Relaxed structures: I4/mmm MoSi2(110) on R-3m NaYS2(10-14)

7 cells of MoSi2(110) on 4 of NaYS2(10-14), with [3-31] along [1-210]; the film is strained by +1.2% and +1.0% in the plane and −0.2% along its normal. The learned potential PET-MAD placed the film on the substrate, for up to three pairs of terminations. DFT then relaxed up to 6 Å on each side of the interface, with the rest of the substrate held and the rest of the film rigid, and the same atoms of each slab alone.

The interface (42 Mo, 28 Na, 56 S, 84 Si and 28 Y atoms), relaxed in r2SCAN+rVV10:
238
Lattice="-7.9174 0 0 -3.9587 -15.9837 0 0 0 44.8" pbc="T T F"
S -9.894 -9.638 6.963
S -5.935 -9.638 6.963
S -5.935 -1.646 6.963
S -1.977 -1.646 6.963
Na -7.914 -11.736 7.084
Na -3.955 -11.736 7.084
Na -7.914 -3.744 7.084
Na -3.955 -3.744 7.084
Y -7.916 -15.858 7.247
Y -3.957 -15.858 7.247
S -9.896 -13.931 7.162
S -5.938 -13.931 7.162
Y -7.916 -7.866 7.247
Y -3.957 -7.866 7.247
S -5.938 -5.939 7.162
S -1.979 -5.939 7.162
S -7.917 -15.692 9.887
S -3.959 -15.692 9.887
Y -9.897 -13.774 9.892
Y -5.938 -13.774 9.892
Na -9.898 -9.815 9.881
Na -5.94 -9.815 9.881
S -7.917 -7.7 9.887
S -3.959 -7.7 9.887
Y -5.938 -5.782 9.892
Y -1.979 -5.782 9.892
Na -5.94 -1.823 9.881
Na -1.981 -1.823 9.881
S -7.918 -11.899 9.982
S -3.96 -11.899 9.982
S -7.918 -3.907 9.982
S -3.96 -3.907 9.982
Na -7.917 -15.835 12.724
Na -3.959 -15.835 12.724
S -9.897 -13.736 12.653
S -5.938 -13.736 12.653
Y -7.917 -11.84 12.724
Y -3.959 -11.84 12.724
Na -7.917 -7.844 12.724
Na -3.959 -7.844 12.724
S -5.938 -5.744 12.653
S -1.979 -5.744 12.653
Y -7.917 -3.848 12.724
Y -3.959 -3.848 12.724
S -9.897 -9.943 12.794
S -5.938 -9.943 12.794
S -5.938 -1.951 12.794
S -1.979 -1.951 12.794
Na -9.897 -13.875 15.536
Na -5.938 -13.875 15.536
S -7.917 -11.775 15.465
S -3.959 -11.775 15.465
Y -9.897 -9.879 15.536
Y -5.938 -9.879 15.536
Na -5.938 -5.883 15.536
Na -1.979 -5.883 15.536
S -7.917 -3.783 15.465
S -3.959 -3.783 15.465
Y -5.938 -1.887 15.536
Y -1.979 -1.887 15.536
S -7.917 -15.974 15.607
S -3.959 -15.974 15.607
S -7.917 -7.982 15.607
S -3.959 -7.982 15.607
Y -7.917 -15.91 18.348
Y -3.959 -15.91 18.348
Na -7.917 -11.914 18.348
Na -3.959 -11.914 18.348
S -9.897 -9.814 18.277
S -5.938 -9.814 18.277
Y -7.917 -7.918 18.348
Y -3.959 -7.918 18.348
Na -7.917 -3.922 18.348
Na -3.959 -3.922 18.348
S -5.938 -1.822 18.277
S -1.979 -1.822 18.277
S -9.897 -14.013 18.419
S -5.938 -14.013 18.419
S -5.938 -6.021 18.419
S -1.979 -6.021 18.419
S -7.904 -15.851 21.036
S -3.979 -15.851 21.035
Y -5.941 -13.958 21.146
Y -9.903 -13.942 21.111
S -7.904 -7.858 21.099
S -3.97 -7.858 21.105
Na -5.937 -1.966 21.107
Na -1.982 -1.985 21.126
S -7.905 -12.066 21.235
Na -9.902 -10.009 21.181
Na -5.94 -9.972 21.201
Y -1.977 -5.971 21.214
Y -5.936 -5.927 21.202
S -7.93 -4.082 21.229
S -3.982 -12.063 21.274
S -3.942 -4.08 21.269
S -9.899 -14.055 23.751
Na -7.907 -0.054 23.766
Na -3.968 -0.083 23.766
Na -7.92 -8.112 23.854
Na -3.964 -8.107 23.873
S -5.942 -1.968 23.895
S -5.952 -14.035 23.957
Y -7.932 -12.173 23.985
Y -3.982 -12.158 24.036
S -1.961 -5.988 23.989
S -5.94 -5.735 24.047
Y -7.899 -3.853 23.979
Y -3.957 -3.877 24.027
S -1.973 -2.075 24.043
S -5.96 -10.135 24.116
S -9.906 -10.385 24.23
Si -11.185 -13.912 26.618
Si -8.599 -13.789 26.616
Mo -5.937 -13.833 26.606
Si -7.232 -2.495 26.633
Mo -1.982 -2.443 26.612
Mo -9.886 -11.487 26.708
Mo -5.925 -9.319 26.701
Si -3.306 -9.271 26.744
Si -8.555 -9.215 26.699
Si -7.285 -7.08 26.698
Si -4.592 -7.022 26.743
Mo -1.981 -6.985 26.723
Mo -5.939 -4.804 26.674
Si -3.313 -4.772 26.747
Si -8.554 -4.722 26.714
Si -4.641 -2.402 26.651
Si -3.345 -0.177 26.712
Si -0.611 -0.127 26.703
Si -7.276 -11.569 26.76
Si -4.588 -11.535 26.799
Mo -5.938 -0.177 26.762
Si -9.238 -15.003 28.881
Si -6.584 -14.977 28.858
Mo -3.969 -14.983 28.91
Si -10.552 -12.708 28.879
Mo -7.913 -12.718 28.913
Si -5.285 -12.737 28.898
Si -9.246 -10.439 28.903
Si -6.582 -10.403 28.906
Si -5.277 -8.16 28.921
Mo -7.909 -8.148 28.946
Si -2.626 -8.131 28.925
Si -9.244 -5.886 28.897
Si -6.582 -5.855 28.891
Mo -3.957 -5.867 28.946
Mo -7.916 -3.589 28.909
Si -5.28 -3.599 28.875
Si -2.629 -3.568 28.883
Si -6.586 -1.295 28.883
Mo -3.939 -1.311 28.918
Si -1.328 -1.322 28.857
Mo -3.959 -10.426 28.957
Mo -5.937 -0.158 31.149
Si -11.219 -13.87 31.164
Si -8.57 -13.85 31.165
Mo -5.939 -13.858 31.157
Mo -9.889 -11.579 31.162
Si -7.263 -11.589 31.163
Si -4.609 -11.565 31.17
Si -8.567 -9.283 31.173
Mo -5.936 -9.29 31.172
Si -3.298 -9.302 31.186
Si -7.258 -7.014 31.17
Si -4.611 -6.994 31.18
Mo -1.974 -7.007 31.169
Si -8.565 -4.71 31.16
Mo -5.937 -4.721 31.16
Si -3.3 -4.732 31.169
Si -7.26 -2.451 31.163
Si -4.608 -2.429 31.162
Mo -1.971 -2.443 31.156
Si -3.3 -0.171 31.152
Si -0.652 -0.145 31.15
Si -9.239 -15.018 33.413
Si -6.589 -14.979 33.415
Mo -3.956 -15.002 33.413
Si -10.547 -12.695 33.415
Mo -7.915 -12.718 33.413
Si -5.281 -12.735 33.413
Si -9.239 -10.451 33.413
Si -6.589 -10.412 33.415
Mo -3.956 -10.435 33.413
Mo -7.915 -8.151 33.413
Si -5.281 -8.168 33.413
Si -2.63 -8.129 33.415
Si -9.239 -5.885 33.413
Mo -3.956 -5.868 33.413
Si -6.589 -5.845 33.415
Mo -7.915 -3.585 33.413
Si -5.281 -3.601 33.413
Si -2.63 -3.562 33.415
Si -6.589 -1.279 33.415
Mo -3.956 -1.301 33.413
Si -1.322 -1.318 33.413
Mo -5.933 -13.86 35.628
Mo -9.892 -11.576 35.628
Mo -5.933 -9.293 35.628
Mo -1.974 -7.009 35.628
Mo -5.933 -4.726 35.628
Mo -1.974 -2.442 35.628
Mo -5.933 -0.159 35.628
Si -11.219 -13.871 35.669
Si -8.564 -13.844 35.67
Si -7.26 -11.587 35.669
Si -4.605 -11.56 35.67
Si -8.564 -9.277 35.67
Si -3.301 -9.304 35.669
Si -7.26 -7.021 35.669
Si -4.605 -6.994 35.67
Si -8.564 -4.71 35.67
Si -3.301 -4.737 35.669
Si -7.26 -2.454 35.669
Si -4.605 -2.427 35.67
Si -3.301 -0.17 35.669
Si -0.646 -0.143 35.67
Mo -3.948 -15 37.8
Mo -7.907 -12.717 37.8
Mo -3.948 -10.434 37.8
Mo -7.907 -8.15 37.8
Mo -3.948 -5.867 37.8
Mo -7.907 -3.583 37.8
Mo -3.948 -1.3 37.8
Si -9.239 -15.019 37.886
Si -6.577 -14.983 37.888
Si -10.535 -12.699 37.888
Si -5.281 -12.735 37.886
Si -9.239 -10.452 37.886
Si -6.577 -10.416 37.888
Si -5.281 -8.168 37.886
Si -2.618 -8.133 37.888
Si -9.239 -5.885 37.886
Si -6.577 -5.849 37.888
Si -5.28 -3.602 37.886
Si -2.618 -3.566 37.888
Si -6.577 -1.282 37.888
Si -1.322 -1.318 37.886

The strained slab of I4/mmm MoSi2(110) alone (42 Mo and 84 Si atoms), relaxed in r2SCAN+rVV10:
126
Lattice="-7.9174 0 0 -3.9587 -15.9837 0 0 0 25.6" pbc="T T F"
Si -11.254 -13.909 7.176
Si -8.545 -13.833 7.176
Si -7.296 -11.626 7.176
Si -4.586 -11.55 7.176
Si -8.545 -9.266 7.176
Si -3.337 -9.342 7.176
Si -7.296 -7.059 7.176
Si -4.586 -6.983 7.176
Si -3.337 -4.776 7.176
Si -8.545 -4.699 7.176
Si -7.296 -2.492 7.176
Si -4.586 -2.416 7.176
Si -3.337 -0.209 7.176
Si -0.627 -0.133 7.176
Mo -5.941 -13.871 7.255
Mo -9.9 -11.588 7.255
Mo -5.941 -9.304 7.255
Mo -1.982 -7.021 7.255
Mo -5.941 -4.737 7.255
Mo -1.982 -2.454 7.255
Mo -5.941 -0.171 7.255
Si -9.252 -15.032 9.396
Si -6.589 -14.994 9.397
Mo -3.962 -15.013 9.437
Si -10.547 -12.71 9.397
Mo -7.921 -12.73 9.437
Si -5.294 -12.749 9.396
Si -9.252 -10.465 9.396
Si -6.589 -10.427 9.396
Mo -3.962 -10.446 9.437
Mo -7.921 -8.163 9.437
Si -5.294 -8.182 9.396
Si -2.63 -8.144 9.396
Si -9.252 -5.898 9.396
Si -6.589 -5.86 9.396
Mo -3.962 -5.879 9.437
Mo -7.921 -3.596 9.437
Si -5.294 -3.615 9.396
Si -2.63 -3.577 9.396
Si -6.589 -1.293 9.397
Mo -3.962 -1.313 9.437
Si -1.335 -1.332 9.396
Si -11.225 -13.881 11.67
Si -8.575 -13.861 11.669
Mo -5.941 -13.871 11.671
Mo -9.9 -11.587 11.671
Si -7.266 -11.598 11.67
Si -4.616 -11.577 11.669
Si -8.575 -9.294 11.669
Mo -5.941 -9.304 11.671
Si -3.307 -9.314 11.67
Si -7.266 -7.031 11.67
Si -4.616 -7.011 11.669
Mo -1.982 -7.021 11.671
Si -8.575 -4.727 11.669
Mo -5.941 -4.737 11.671
Si -3.307 -4.747 11.67
Si -7.266 -2.464 11.67
Mo -1.982 -2.454 11.671
Si -4.616 -2.444 11.669
Mo -5.941 -0.171 11.671
Si -3.307 -0.181 11.67
Si -0.657 -0.16 11.669
Si -9.246 -15.031 13.917
Si -6.595 -14.991 13.918
Mo -3.962 -15.014 13.917
Si -10.554 -12.708 13.918
Mo -7.921 -12.731 13.917
Si -5.287 -12.747 13.917
Si -9.246 -10.464 13.917
Si -6.595 -10.424 13.918
Mo -3.962 -10.447 13.917
Mo -7.921 -8.164 13.917
Si -5.287 -8.18 13.917
Si -2.636 -8.141 13.918
Si -9.246 -5.897 13.917
Si -6.595 -5.858 13.918
Mo -3.962 -5.88 13.917
Mo -7.921 -3.597 13.917
Si -5.287 -3.614 13.917
Si -2.636 -3.574 13.918
Si -6.595 -1.291 13.918
Mo -3.962 -1.314 13.917
Si -1.328 -1.33 13.917
Mo -5.939 -13.872 16.131
Mo -9.898 -11.588 16.131
Mo -5.939 -9.305 16.131
Mo -1.981 -7.022 16.131
Mo -5.939 -4.738 16.131
Mo -1.981 -2.455 16.131
Mo -5.939 -0.171 16.131
Si -11.225 -13.883 16.172
Si -8.57 -13.856 16.174
Si -7.266 -11.6 16.172
Si -4.611 -11.573 16.174
Si -8.57 -9.289 16.174
Si -3.308 -9.316 16.172
Si -7.266 -7.033 16.172
Si -4.611 -7.006 16.174
Si -8.57 -4.723 16.174
Si -3.308 -4.749 16.172
Si -7.266 -2.466 16.172
Si -4.611 -2.439 16.174
Si -3.308 -0.183 16.172
Si -0.653 -0.156 16.174
Mo -3.955 -15.013 18.304
Mo -7.913 -12.729 18.304
Mo -3.955 -10.446 18.304
Mo -7.913 -8.162 18.304
Mo -3.955 -5.879 18.304
Mo -7.913 -3.596 18.304
Mo -3.955 -1.312 18.304
Si -9.246 -15.031 18.39
Si -6.583 -14.995 18.391
Si -10.542 -12.712 18.391
Si -5.287 -12.748 18.39
Si -9.246 -10.464 18.39
Si -6.583 -10.428 18.391
Si -5.287 -8.181 18.39
Si -2.624 -8.145 18.391
Si -9.246 -5.897 18.39
Si -6.583 -5.861 18.391
Si -5.287 -3.614 18.39
Si -2.624 -3.578 18.391
Si -6.583 -1.295 18.391
Si -1.328 -1.331 18.39
